Relaxed surfaces of SiMn2Co4 (R-3m)

Miller indices refer to the conventional cell with roughly a = 4.0 Å, c = 17.2 Å. A slab's termination, or an adsorbate's site, needn't be the most stable one. Unless it was free, the lattice is the bulk crystal's, which may come from another functional.

A (10-14) slab (32 Co, 16 Mn and 8 Si atoms), relaxed in r2SCAN:
56
Lattice="3.9792 0 0 0 14.9103 0 0 0 24.7507" pbc="T T F"
Mn 0 5.488 7.081
Mn 0 12.944 7.081
Co 1.99 7.121 7.596
Co 1.99 14.577 7.596
Co 0 0.839 7.965
Co 0 8.294 7.965
Si 1.99 2.2 8.332
Si 1.99 9.655 8.332
Co 0 3.439 8.756
Co 0 10.894 8.756
Co 1.99 4.733 8.862
Co 1.99 12.188 8.862
Mn 0 6.169 9.456
Mn 0 13.624 9.456
Mn 1.99 0.159 9.862
Mn 1.99 7.614 9.862
Co 0 1.569 10.266
Co 0 9.024 10.266
Co 1.99 2.96 10.609
Co 1.99 10.415 10.609
Si 0 4.226 11.029
Si 0 11.681 11.029
Co 1.99 5.538 11.327
Co 1.99 12.993 11.327
Co 0 6.883 11.825
Co 0 14.338 11.825
Mn 1.99 0.886 12.153
Mn 1.99 8.341 12.153
Mn 0 2.278 12.598
Mn 0 9.733 12.598
Co 1.99 3.737 12.926
Co 1.99 11.192 12.926
Co 0 5.082 13.424
Co 0 12.537 13.424
Si 1.99 6.394 13.722
Si 1.99 13.849 13.722
Co 0 0.205 14.142
Co 0 7.66 14.142
Co 1.99 1.595 14.484
Co 1.99 9.05 14.484
Mn 0 3.006 14.889
Mn 0 10.461 14.889
Mn 1.99 4.451 15.294
Mn 1.99 11.906 15.294
Co 0 5.886 15.889
Co 0 13.342 15.889
Co 1.99 7.181 15.995
Co 1.99 14.636 15.995
Si 0 0.965 16.419
Si 0 8.42 16.419
Co 1.99 2.326 16.786
Co 1.99 9.781 16.786
Co 0 3.498 17.155
Co 0 10.953 17.155
Mn 1.99 5.131 17.669
Mn 1.99 12.586 17.669

A (11-20) slab (48 Co, 24 Mn and 12 Si atoms), relaxed in r2SCAN:
84
Lattice="6.8922 0 0 -2.2974 11.7417 0 0 0 24.2281" pbc="T T F"
Mn -0.039 2.484 6.938
Mn 2.337 3.387 6.938
Mn 2.258 8.355 6.938
Mn 4.634 9.257 6.938
Si 0 0 7.207
Co 4.518 1.557 7.164
Co 4.672 4.313 7.164
Si 2.297 5.871 7.207
Co -0.077 7.428 7.164
Co 0.077 10.184 7.164
Co 2.237 0.804 7.267
Co 0.06 5.066 7.267
Co 4.535 6.675 7.267
Co 2.357 10.937 7.267
Co 1.082 1.641 9.101
Mn 3.413 2.509 9.069
Mn 5.777 3.362 9.069
Co 1.215 4.23 9.101
Co 3.38 7.512 9.101
Mn -1.182 8.38 9.069
Mn 1.182 9.233 9.069
Co 3.513 10.1 9.101
Si 3.446 0 9.171
Co 5.719 0.796 9.164
Co 3.47 5.075 9.164
Si -1.149 5.871 9.171
Co 1.125 6.667 9.164
Co -1.125 10.946 9.164
Co 2.26 0.785 11.111
Co 4.558 1.633 11.108
Mn -0.014 2.519 11.112
Mn 2.312 3.352 11.112
Co 4.632 4.238 11.108
Co 0.037 5.086 11.111
Co 4.558 6.655 11.111
Co -0.037 7.504 11.108
Mn 2.283 8.39 11.112
Mn 4.609 9.222 11.112
Co 0.037 10.109 11.108
Co 2.335 10.957 11.111
Si 0 0 11.162
Si 2.297 5.871 11.162
Si 3.446 0 13.066
Co 5.706 0.785 13.117
Co 1.112 1.633 13.12
Mn 3.432 2.519 13.116
Mn 5.758 3.352 13.116
Co 1.186 4.238 13.12
Co 3.483 5.086 13.117
Si -1.149 5.871 13.066
Co 1.111 6.655 13.117
Co 3.409 7.504 13.12
Mn -1.163 8.39 13.116
Mn 1.163 9.222 13.116
Co 3.483 10.109 13.12
Co -1.111 10.957 13.117
Si 0 0 15.057
Co 2.273 0.796 15.064
Co 4.528 1.641 15.127
Co 4.661 4.23 15.127
Co 0.024 5.075 15.064
Si 2.297 5.871 15.057
Co 4.571 6.667 15.064
Co -0.067 7.512 15.127
Co 0.067 10.1 15.127
Co 2.322 10.946 15.064
Mn -0.033 2.509 15.159
Mn 2.331 3.362 15.159
Mn 2.264 8.38 15.159
Mn 4.628 9.233 15.159
Si 3.446 0 17.021
Co 5.683 0.804 16.961
Co 3.506 5.066 16.961
Si -1.149 5.871 17.021
Co 1.089 6.675 16.961
Co -1.089 10.937 16.961
Co 1.072 1.557 17.064
Co 1.226 4.313 17.064
Co 3.369 7.428 17.064
Co 3.523 10.184 17.064
Mn 3.407 2.484 17.29
Mn 5.783 3.387 17.29
Mn -1.188 8.355 17.29
Mn 1.188 9.257 17.29

A (10-11) slab (32 Co, 16 Mn and 8 Si atoms), relaxed in r2SCAN:
56
Lattice="3.9792 0 0 0 11.9643 0 0 0 27.808" pbc="T T F"
Mn 1.99 3.24 7.319
Mn 0 9.397 7.549
Si 1.99 5.767 7.585
Co 1.99 0.789 8.342
Co 0 4.505 8.339
Co 0 6.854 8.363
Co 0 2.001 8.727
Co 1.99 10.458 8.691
Co 1.99 7.93 8.929
Co 0 11.641 9.372
Mn 1.99 3.019 9.827
Co 1.99 5.63 9.837
Mn 0 9.068 10.017
Si 1.99 0.591 10.599
Si 0 6.664 10.683
Mn 0 4.19 10.844
Mn 1.99 10.103 11.044
Co 0 1.659 11.333
Co 1.99 7.634 11.517
Co 0 11.268 11.901
Co 1.99 5.26 12.098
Co 1.99 2.685 12.307
Co 0 8.672 12.463
Co 1.99 0.327 12.932
Co 0 6.326 13.066
Mn 0 3.796 13.31
Mn 1.99 9.75 13.453
Si 0 1.329 13.816
Si 1.99 7.3 13.992
Mn 0 10.843 14.355
Mn 1.99 4.834 14.498
Co 1.99 2.303 14.742
Co 0 8.302 14.876
Co 1.99 11.922 15.346
Co 0 5.945 15.501
Co 0 3.369 15.71
Co 1.99 9.325 15.908
Co 0 0.995 16.291
Co 1.99 6.97 16.475
Mn 0 10.49 16.764
Mn 1.99 4.439 16.964
Si 1.99 1.965 17.125
Si 0 8.038 17.209
Mn 1.99 11.525 17.792
Co 0 2.999 17.971
Mn 0 5.61 17.981
Co 1.99 8.952 18.436
Co 0 0.699 18.879
Co 1.99 6.628 19.081
Co 0 10.135 19.117
Co 1.99 1.775 19.445
Co 1.99 4.124 19.469
Co 0 7.84 19.466
Si 0 2.862 20.223
Mn 1.99 11.197 20.26
Mn 0 5.389 20.489

A (10-17) slab (48 Co, 24 Mn and 12 Si atoms), relaxed in r2SCAN:
84
Lattice="3.9792 0 0 0 19.9122 0 0 0 24.5385" pbc="T T F"
Mn 1.99 8.074 6.99
Mn 0 9.687 7.009
Mn 0 18.03 6.99
Mn 1.99 19.643 7.009
Co 0 1.347 7.127
Co 1.99 11.303 7.127
Co 1.99 2.626 7.195
Si 0 4.036 7.202
Co 0 12.582 7.195
Si 1.99 13.992 7.202
Co 1.99 5.357 7.309
Co 0 15.313 7.309
Co 0 6.639 7.379
Co 1.99 16.595 7.379
Co 1.99 9.51 9.149
Co 0 19.466 9.149
Mn 1.99 1.018 9.168
Mn 0 2.479 9.231
Co 1.99 3.937 9.239
Si 1.99 6.73 9.23
Co 0 8.146 9.213
Mn 0 10.974 9.168
Mn 1.99 12.435 9.231
Co 0 13.893 9.239
Si 0 16.686 9.23
Co 1.99 18.102 9.213
Co 0 5.307 9.286
Co 1.99 15.263 9.286
Co 0 6.743 11.194
Co 1.99 8.181 11.171
Si 0 9.556 11.233
Co 1.99 16.7 11.194
Co 0 18.137 11.171
Si 1.99 19.512 11.233
Co 0 0.937 11.263
Co 1.99 2.336 11.291
Mn 0 3.795 11.303
Mn 1.99 5.25 11.295
Co 1.99 10.893 11.263
Co 0 12.293 11.291
Mn 1.99 13.751 11.303
Mn 0 15.206 11.295
Mn 1.99 6.63 13.244
Mn 0 8.085 13.235
Co 1.99 9.544 13.248
Mn 0 16.586 13.244
Mn 1.99 18.041 13.235
Co 0 19.5 13.248
Co 1.99 0.987 13.275
Si 0 2.324 13.305
Co 0 5.137 13.344
Co 0 10.944 13.275
Si 1.99 12.28 13.305
Co 1.99 15.093 13.344
Co 1.99 3.699 13.367
Co 0 13.655 13.367
Co 0 3.734 15.325
Si 1.99 5.15 15.309
Co 0 6.573 15.253
Co 1.99 7.943 15.3
Mn 0 9.401 15.307
Co 1.99 13.69 15.325
Si 0 15.106 15.309
Co 1.99 16.529 15.253
Co 0 17.899 15.3
Mn 1.99 19.357 15.307
Mn 0 0.906 15.371
Co 1.99 2.37 15.389
Mn 1.99 10.862 15.371
Co 0 12.326 15.389
Co 0 5.241 17.16
Co 1.99 6.523 17.23
Co 1.99 15.197 17.16
Co 0 16.479 17.23
Si 0 7.844 17.336
Co 1.99 9.254 17.343
Si 1.99 17.801 17.336
Co 0 19.21 17.343
Co 1.99 0.577 17.411
Co 0 10.533 17.411
Mn 0 2.193 17.53
Mn 1.99 3.806 17.548
Mn 1.99 12.149 17.53
Mn 0 13.762 17.548
